Relaxed surfaces of YMgCu10 (R3m)

Miller indices refer to the conventional cell with roughly a = 4.9 Å, c = 23.8 Å. A slab's termination, or an adsorbate's site, needn't be the most stable one. Unless it was free, the lattice is the bulk crystal's, which may come from another functional.

A (0001) slab (20 Cu, 2 Mg and 2 Y atoms), relaxed in r2SCAN with the first 8 atoms held:
24
Lattice="4.8604 0 0 -2.4302 4.2092 0 0 0 29.7991" pbc="T T F"
Cu 0 0 12.071
Y 0 2.806 12.569
Cu 1.211 0.699 14.16
Cu 3.65 0.699 14.16
Cu 2.43 2.811 14.16
Cu 0 2.806 15.639
Cu 2.43 1.403 16.089
Mg 0 0 16.576
Cu 0 0 7.995
Cu 0 2.806 8.037
Mg 2.43 1.403 8.519
Cu 0 1.398 10.038
Cu -1.219 3.51 10.038
Cu 1.219 3.51 10.038
Cu 2.43 1.403 11.314
Cu -1.2 2.113 18.042
Cu 1.2 2.113 18.042
Cu 0 4.192 18.042
Cu 0 0 19.296
Cu 0 2.806 20.076
Y 2.43 1.403 20.552
Cu 0 1.39 22.126
Cu -1.226 3.514 22.126
Cu 1.226 3.514 22.126

A (0001) slab (20 Cu, 2 Mg and 2 Y atoms), relaxed in r2SCAN with the first 8 atoms held:
24
Lattice="4.8604 0 0 -2.4302 4.2092 0 0 0 29.8218" pbc="T T F"
Cu 2.43 1.403 13.246
Cu 0 0 13.696
Mg 0 2.806 14.183
Cu 1.23 0.71 15.639
Cu 3.63 0.71 15.639
Cu 2.43 2.789 15.639
Cu 0 2.806 16.951
Cu 2.43 1.403 17.667
Cu 2.43 0.011 7.687
Cu 1.224 2.099 7.687
Cu 3.636 2.099 7.687
Cu 0 0 8.57
Cu 0 2.806 9.665
Y 2.43 1.403 10.17
Cu 0 1.412 11.771
Cu -1.207 3.503 11.771
Cu 1.207 3.503 11.771
Y 0 0 18.145
Cu 2.43 0 19.772
Cu 1.215 2.104 19.772
Cu 3.645 2.104 19.772
Cu 0 0 21.085
Cu 0 2.806 21.732
Mg 2.43 1.403 22.084

A (10-11) slab (30 Cu, 3 Mg and 3 Y atoms), relaxed in r2SCAN with the first 12 atoms held:
36
Lattice="4.8604 0 0 -2.4302 8.1115 0 0 0 26.9643" pbc="T T F"
Cu 2.43 3.703 11.796
Cu 0 7.151 12.615
Cu 1.211 1.924 12.823
Cu 3.65 1.924 12.823
Cu 2.43 5.862 12.858
Mg 0 4.424 13.094
Cu 2.43 8.099 13.873
Cu 2.43 3.745 14.637
Cu 0 2.287 14.888
Cu -1.23 6.222 14.906
Cu 1.23 6.222 14.906
Y 2.43 0.721 15.169
Cu 0 2.835 8.333
Cu 1.207 0.83 8.535
Cu 3.654 0.83 8.535
Cu 0 5.142 8.694
Cu 2.43 6.596 8.782
Mg 2.43 3.727 8.954
Cu 0 7.303 9.729
Cu 2.43 1.588 10.61
Cu 0 3.138 10.74
Cu -1.207 5.499 10.771
Cu 1.207 5.499 10.771
Y 0 0.07 11.046
Cu 0 4.408 15.913
Cu 2.43 8.04 16.856
Cu 1.206 2.592 17.018
Cu 3.654 2.592 17.018
Cu 0 6.602 16.985
Mg 2.43 5.168 17.128
Cu 2.43 0.701 18.141
Cu 0 4.456 18.463
Cu 2.43 3.227 19.007
Cu -1.238 6.826 18.989
Cu 1.238 6.826 18.989
Y 0 1.472 19.379

A (10-14) slab (30 Cu, 3 Mg and 3 Y atoms), relaxed in r2SCAN with the first 16 atoms held:
36
Lattice="4.8604 0 0 0 9.7635 0 0 0 25.6943" pbc="T T F"
Cu 1.211 2.507 11.094
Cu 3.65 2.507 11.094
Cu 1.23 7.282 11.156
Cu 3.63 7.282 11.156
Cu 2.43 4.926 11.964
Cu 2.43 9.57 12.131
Cu 0 3.713 12.81
Cu 0 1.2 12.867
Cu 0 6.101 12.854
Cu 0 8.507 12.899
Y 2.43 2.414 13.729
Mg 2.43 7.305 13.722
Cu 1.219 4.927 14.539
Cu 3.641 4.927 14.539
Cu 1.2 9.702 14.6
Cu 3.66 9.702 14.6
Cu 1.164 9.761 7.79
Cu 3.696 9.761 7.79
Cu 0 2.299 8.82
Cu 0 7.48 8.876
Cu 2.43 1.364 9.283
Cu 2.43 3.754 9.441
Cu 2.43 6.093 9.425
Cu 2.43 8.485 9.365
Mg 0 4.911 10.228
Y 0 0.019 10.355
Cu 0 7.35 15.302
Cu 0 2.486 15.519
Cu 2.43 6.199 16.199
Cu 2.43 1.151 16.344
Cu 2.43 3.713 16.336
Cu 2.43 8.483 16.307
Mg 0 9.756 17.025
Y 0 5.03 17.171
Cu 1.175 2.421 17.9
Cu 3.685 2.421 17.9

A (11-20) slab (50 Cu, 5 Mg and 5 Y atoms), relaxed in r2SCAN:
60
Lattice="8.4184 0 0 2.8061 7.9892 0 0 0 27.4423" pbc="T T F"
Cu 6.673 2.278 7.802
Cu 7.617 4.712 7.791
Cu 4.253 1.554 8.818
Cu 8.306 7.428 8.782
Y 2.819 7.976 8.751
Cu 9.726 5.405 8.933
Cu 2.735 3.481 9.044
Mg 5.375 4.091 9.056
Cu 8.571 3.013 9.193
Cu 5.686 6.935 9.195
Cu 2.109 1.433 9.95
Cu 6.352 1.497 10.004
Cu 3.446 5.53 10.043
Cu 7.638 5.464 10.036
Cu 9.892 6.905 11.228
Y 4.244 0.048 11.338
Cu 8.441 1.542 11.25
Cu 7.004 3.492 11.326
Cu 4.19 7.482 11.264
Cu 4.2 3.094 11.39
Mg 9.814 4.008 11.385
Cu 5.57 5.463 11.35
Cu 2.116 1.585 12.479
Cu 6.344 1.56 12.501
Cu 3.486 5.463 12.486
Cu 7.724 5.47 12.507
Y 0.028 0.003 13.721
Cu 4.234 1.614 13.721
Cu 8.412 3.045 13.721
Cu 2.797 3.515 13.721
Mg 5.623 4 13.721
Cu 9.791 5.464 13.721
Cu 5.622 6.812 13.721
Cu 8.44 7.478 13.721
Cu 6.344 1.56 14.941
Cu 7.724 5.47 14.935
Cu 2.116 1.585 14.964
Cu 3.486 5.463 14.957
Y 4.244 0.048 16.104
Cu 4.2 3.094 16.053
Cu 7.004 3.492 16.117
Mg 9.814 4.008 16.057
Cu 5.57 5.463 16.092
Cu 8.441 1.542 16.192
Cu 9.892 6.905 16.215
Cu 4.19 7.482 16.178
Cu 6.352 1.497 17.438
Cu 3.446 5.53 17.399
Cu 7.638 5.464 17.406
Cu 2.109 1.433 17.492
Cu 8.571 3.013 18.249
Cu 5.686 6.935 18.247
Cu 2.735 3.481 18.398
Mg 5.375 4.091 18.386
Cu 9.726 5.405 18.509
Cu 4.253 1.554 18.624
Cu 8.306 7.428 18.66
Y 2.819 7.976 18.691
Cu 6.673 2.278 19.64
Cu 7.617 4.712 19.651

A (01-18) slab (50 Cu, 5 Mg and 5 Y atoms), relaxed in r2SCAN with the first 24 atoms held:
60
Lattice="4.8604 0 0 0 13.7775 0 0 0 26.375" pbc="T T F"
Cu 2.43 5.128 11.15
Mg 0 0.093 11.335
Cu 1.2 2.659 11.296
Cu 3.66 2.659 11.296
Y 0 6.975 11.325
Cu 1.219 9.61 11.403
Cu 3.641 9.61 11.403
Cu 2.43 12.185 11.386
Cu 2.43 0.924 12.532
Cu 0 4.4 12.547
Cu 2.43 7.902 12.619
Cu 0 11.302 12.566
Cu 0 1.698 13.59
Cu 1.23 13.008 13.737
Cu 3.63 13.008 13.737
Y 2.43 3.546 13.766
Cu 1.211 6.181 13.843
Cu 3.65 6.181 13.843
Cu 0 8.755 13.827
Mg 2.43 10.441 13.776
Cu 2.43 0.971 14.988
Cu 2.43 7.873 15.007
Cu 0 11.272 14.972
Cu 0 4.472 15.059
Cu 2.43 7.908 7.713
Cu 2.43 1.21 7.819
Cu 0 3.984 7.814
Cu 0 11.113 7.782
Cu 0 8.492 8.7
Cu 1.207 6.065 8.773
Cu 3.654 6.065 8.773
Cu 1.191 13.103 8.828
Cu 3.67 13.103 8.828
Cu 0 1.756 9.04
Mg 2.43 3.546 8.964
Y 2.43 10.415 8.958
Cu 2.43 0.911 10.13
Cu 0 4.387 10.098
Cu 2.43 7.791 10.076
Cu 0 11.404 10.176
Mg 0 6.997 16.107
Cu 2.43 11.968 16.068
Y 0 0.063 16.175
Cu 2.43 5.366 16.23
Cu 1.212 9.615 16.181
Cu 3.649 9.615 16.181
Cu 1.217 2.744 16.253
Cu 3.643 2.744 16.253
Cu 2.43 7.932 17.447
Cu 0 4.406 17.531
Cu 0 11.278 17.534
Cu 2.43 1.158 17.645
Cu 0 8.57 18.168
Cu 0 1.826 18.322
Mg 2.43 3.727 18.502
Cu 1.204 6.232 18.489
Cu 3.657 6.232 18.489
Cu 1.204 13.144 18.628
Cu 3.657 13.144 18.628
Y 2.43 10.457 18.675

A (02-21) slab (50 Cu, 5 Mg and 5 Y atoms), relaxed in r2SCAN with the first 24 atoms held:
60
Lattice="4.8604 0 0 -2.4302 16.0399 0 0 0 26.4422" pbc="T T F"
Mg 2.43 11.574 11.187
Cu 1.23 5.006 11.306
Cu 3.63 5.006 11.306
Cu 0 13.024 11.331
Cu 2.43 14.332 11.429
Cu 0 3.008 11.843
Y 0 7.46 12.234
Cu 1.219 1.025 12.376
Cu 3.641 1.025 12.376
Cu 2.43 9.046 12.368
Cu 0 10.519 12.503
Cu 0 14.923 12.889
Mg 2.43 3.37 13.283
Cu 0 4.82 13.428
Cu -1.2 12.842 13.402
Cu 1.2 12.842 13.402
Cu 2.43 6.128 13.525
Cu 2.43 10.844 13.94
Y 2.43 15.296 14.331
Cu 2.43 0.842 14.465
Cu -1.211 8.861 14.472
Cu 1.211 8.861 14.472
Cu 0 2.315 14.599
Cu 0 6.719 14.986
Cu 1.204 1.264 8.15
Cu 3.657 1.264 8.15
Cu 2.43 3.252 8.104
Cu 2.43 15.226 8.722
Mg 0 3.773 9.12
Cu 2.43 5.27 9.217
Cu -1.241 13.176 9.277
Cu 1.241 13.176 9.277
Cu 0 6.602 9.659
Cu 0 11.145 9.909
Y 0 15.658 10.139
Cu 0 1.21 10.241
Cu -1.199 9.111 10.232
Cu 1.199 9.111 10.232
Cu 2.43 2.699 10.554
Cu 2.43 7.094 10.727
Mg 0 11.273 15.27
Cu 1.225 4.617 15.475
Cu 3.635 4.617 15.475
Cu 2.43 12.674 15.509
Cu 0 14.081 15.752
Cu 2.43 2.584 16.023
Cu 2.43 10.235 16.392
Y 2.43 7.17 16.505
Cu 1.226 0.487 16.565
Cu 3.635 0.487 16.565
Cu 0 8.947 16.592
Cu 2.43 14.423 17.207
Cu 0 5.618 17.341
Mg 0 2.907 17.396
Cu -1.193 12.286 17.508
Cu 1.193 12.286 17.508
Cu 2.43 4.401 17.638
Cu 2.43 1.742 18.361
Cu 0 0.504 18.647
Y 0 14.812 18.612

A (11-23) slab (50 Cu, 5 Mg and 5 Y atoms), relaxed in r2SCAN with the first 24 atoms held:
60
Lattice="8.4184 0 0 -1.4031 8.3506 0 0 0 26.5831" pbc="T T F"
Cu 4.209 0.809 11.222
Cu 7.015 1.239 11.353
Mg 1.403 1.704 11.494
Cu 5.595 3.098 11.918
Cu 0.699 7.392 11.95
Cu 4.908 7.389 11.958
Cu 1.403 4.353 12.3
Cu 4.209 5.038 12.509
Y 7.015 5.515 12.653
Cu 3.516 2.749 13.067
Cu 7.725 2.74 13.095
Cu 2.811 7.037 13.116
Cu 0 0.101 13.547
Cu 2.806 0.532 13.678
Mg 5.612 0.997 13.819
Cu 1.386 2.391 14.243
Cu 0.699 6.682 14.283
Cu 4.908 6.684 14.275
Cu 5.612 3.646 14.625
Cu 0 4.331 14.834
Y 2.806 4.807 14.978
Cu 3.516 2.033 15.42
Cu 7.725 2.041 15.392
Cu 7.02 6.33 15.441
Cu 4.14 6.413 7.99
Y 6.999 6.973 8.034
Cu 1.505 5.888 8.094
Cu 3.572 4.185 8.475
Cu 7.625 4.167 8.458
Cu 2.756 8.317 8.476
Cu 2.796 1.876 9.066
Cu 0.054 1.488 9.238
Mg 5.591 2.371 9.21
Cu 1.372 3.766 9.491
Cu 0.645 8.05 9.54
Cu 4.932 8.156 9.519
Cu 5.663 5.104 9.89
Cu -0.023 5.735 10.148
Y 2.841 6.226 10.417
Cu 7.732 3.454 10.732
Cu 3.499 3.426 10.76
Cu 6.995 7.706 10.756
Cu 2.854 7.813 15.706
Mg 1.422 0.22 15.969
Cu 5.545 8.188 15.966
Cu 4.93 5.867 16.549
Cu 5.624 1.772 16.592
Cu 0.678 6.014 16.618
Cu 1.476 2.695 16.848
Cu 4.091 3.58 17.278
Y 7.092 4.084 17.44
Cu 3.485 1.19 17.659
Cu 8 1.239 17.673
Cu 6.692 7.03 17.914
Cu 2.058 4.691 18.069
Cu 2.244 7.137 18.069
Mg 5.837 0 18.524
Cu 1.54 0.14 18.558
Cu 4.207 5.669 18.693
Cu 0.244 6.096 18.97
